Relaxed surfaces of KCuSn3 (I4mm)

Miller indices refer to the conventional cell with roughly a = 4.9 Å, c = 11.6 Å. A slab's termination, or an adsorbate's site, needn't be the most stable one. Unless it was free, the lattice is the bulk crystal's, which may come from another functional.

A (103) slab with O added as an adsorbate (6 Cu, 6 K, 1 O and 18 Sn atoms), relaxed in RPBE with the first 18 atoms held:
31
Lattice="2.4553 9.4407 0 -9.821 0 0 0 0 23.2389" pbc="T T F"
Sn -4.911 8.159 6.418
Sn -0.001 8.159 6.418
Sn -7.367 1.669 6.646
Sn -2.457 1.669 6.646
K -7.366 5.397 6.964
K -2.456 5.397 6.964
Cu -4.911 2.474 7.803
Cu -0.001 2.474 7.803
Sn -7.367 9.298 8.049
Sn -2.456 9.298 8.049
Sn -4.911 4.393 9.636
Sn 0 4.393 9.636
Sn -4.911 7.513 9.602
Sn 0 7.513 9.602
K -7.366 1.772 10.292
K -2.455 1.772 10.292
Cu -7.366 8.31 10.597
Cu -2.455 8.31 10.597
Sn -7.372 5.665 11.049
Sn -2.445 5.689 10.985
Sn -4.899 3.53 12.593
Sn -0.005 3.531 12.604
Sn -0.122 0.516 12.689
Sn -4.732 0.517 12.762
Cu -2.451 4.194 13.207
Cu -7.369 4.034 13.258
K -0.02 7.183 13.538
K -4.88 7.287 13.531
O -8.358 0.209 13.989
Sn -2.479 1.758 14.315
Sn -6.973 1.663 14.566

A (103) slab with O added as an adsorbate (6 Cu, 6 K, 1 O and 18 Sn atoms), relaxed in RPBE with the first 16 atoms held:
31
Lattice="2.4553 9.4407 0 -9.821 0 0 0 0 23.2389" pbc="T T F"
Sn -7.364 1.604 6.419
Sn -2.453 1.604 6.419
K -4.91 7.23 7.237
K 0 7.23 7.237
Cu -7.365 4.084 7.383
Cu -2.455 4.084 7.383
Sn -4.909 0.489 7.987
Sn 0.002 0.489 7.987
Sn -4.91 3.486 8.108
Sn 0.001 3.486 8.108
Sn -7.366 5.597 9.602
Sn -2.455 5.597 9.602
Cu -7.366 8.31 10.142
Cu -2.455 8.31 10.142
K -7.366 1.772 10.447
K -2.455 1.772 10.447
Sn -4.898 4.397 11.089
Sn -0.073 4.371 11.097
Sn 0.042 7.448 11.117
Sn -4.895 7.461 11.125
Sn -2.371 9.269 12.639
Sn 2.354 9.222 12.694
Cu -4.597 2.515 12.94
Cu -0.006 2.444 13.068
O -8.074 2.862 13.725
K -7.386 5.363 13.791
K -2.521 5.389 13.856
Sn -2.334 1.616 14.151
Sn -4.937 8.249 14.178
Sn -0.064 8.09 14.284
Sn -6.651 1.734 14.626

A (103) slab with OH added as an adsorbate (6 Cu, 1 H, 6 K, 1 O and 18 Sn atoms), relaxed in RPBE with the first 18 atoms held:
32
Lattice="2.4553 9.4407 0 -9.821 0 0 0 0 23.2389" pbc="T T F"
Sn -4.911 8.159 6.418
Sn -0.001 8.159 6.418
Sn -7.367 1.669 6.646
Sn -2.457 1.669 6.646
K -7.366 5.397 6.964
K -2.456 5.397 6.964
Cu -4.911 2.474 7.803
Cu -0.001 2.474 7.803
Sn -7.367 9.298 8.049
Sn -2.456 9.298 8.049
Sn -4.911 4.393 9.636
Sn 0 4.393 9.636
Sn -4.911 7.513 9.602
Sn 0 7.513 9.602
K -7.366 1.772 10.292
K -2.455 1.772 10.292
Cu -7.366 8.31 10.597
Cu -2.455 8.31 10.597
Sn -2.456 5.65 11.036
Sn -7.366 5.696 11.058
Sn -0.086 3.544 12.623
Sn -4.832 3.598 12.619
Sn 0.007 0.514 12.737
Sn -4.922 0.598 12.68
Cu -7.378 4.151 13.242
Cu -2.45 4.455 13.66
K -0.249 7.226 13.833
K -4.65 7.218 13.863
Sn -7.371 1.691 14.232
Sn -2.454 1.8 14.188
O -2.442 6.073 14.848
H -2.435 5.744 15.761

A (103) slab with OH added as an adsorbate (6 Cu, 1 H, 6 K, 1 O and 18 Sn atoms), relaxed in RPBE with the first 18 atoms held:
32
Lattice="2.4553 9.4407 0 -9.821 0 0 0 0 23.2389" pbc="T T F"
Sn -4.911 8.159 6.418
Sn -0.001 8.159 6.418
Sn -7.367 1.669 6.646
Sn -2.457 1.669 6.646
K -7.366 5.397 6.964
K -2.456 5.397 6.964
Cu -4.911 2.474 7.803
Cu -0.001 2.474 7.803
Sn -7.367 9.298 8.049
Sn -2.456 9.298 8.049
Sn -4.911 4.393 9.636
Sn 0 4.393 9.636
Sn -4.911 7.513 9.602
Sn 0 7.513 9.602
K -7.366 1.772 10.292
K -2.455 1.772 10.292
Cu -7.366 8.31 10.597
Cu -2.455 8.31 10.597
Sn -7.383 5.696 10.994
Sn -2.438 5.711 11.023
Sn -4.908 3.525 12.616
Sn -0.01 3.598 12.634
Sn -4.907 0.485 12.736
Sn 0.012 0.413 12.79
Cu -7.36 4.219 13.211
Cu -2.47 4.242 13.241
K -5.017 7.195 13.686
K 0.114 7.233 13.738
Sn -7.292 1.758 14.206
Sn -2.512 1.764 14.202
O -7.346 8.37 14.469
H -7.329 8.901 15.282

A (103) slab (6 Cu, 6 K and 18 Sn atoms), relaxed in RPBE with the first 18 atoms held:
30
Lattice="2.4553 9.4407 0 -9.821 0 0 0 0 23.2389" pbc="T T F"
Sn -4.911 8.159 6.418
Sn -0.001 8.159 6.418
Sn -7.367 1.669 6.646
Sn -2.457 1.669 6.646
K -7.366 5.397 6.964
K -2.456 5.397 6.964
Cu -4.911 2.474 7.803
Cu -0.001 2.474 7.803
Sn -7.367 9.298 8.049
Sn -2.456 9.298 8.049
Sn -4.911 4.393 9.636
Sn 0 4.393 9.636
Sn -4.911 7.513 9.602
Sn 0 7.513 9.602
K -7.366 1.772 10.292
K -2.455 1.772 10.292
Cu -7.366 8.31 10.597
Cu -2.455 8.31 10.597
Sn -7.366 5.677 11.028
Sn -2.458 5.675 11.031
Sn -4.913 3.51 12.613
Sn -0.001 3.497 12.608
Sn -4.912 0.522 12.754
Sn 0.013 0.51 12.753
Cu -7.37 4.167 13.257
Cu -2.456 4.153 13.256
K 0.001 7.246 13.495
K -4.905 7.253 13.507
Sn -7.361 1.699 14.312
Sn -2.449 1.673 14.293
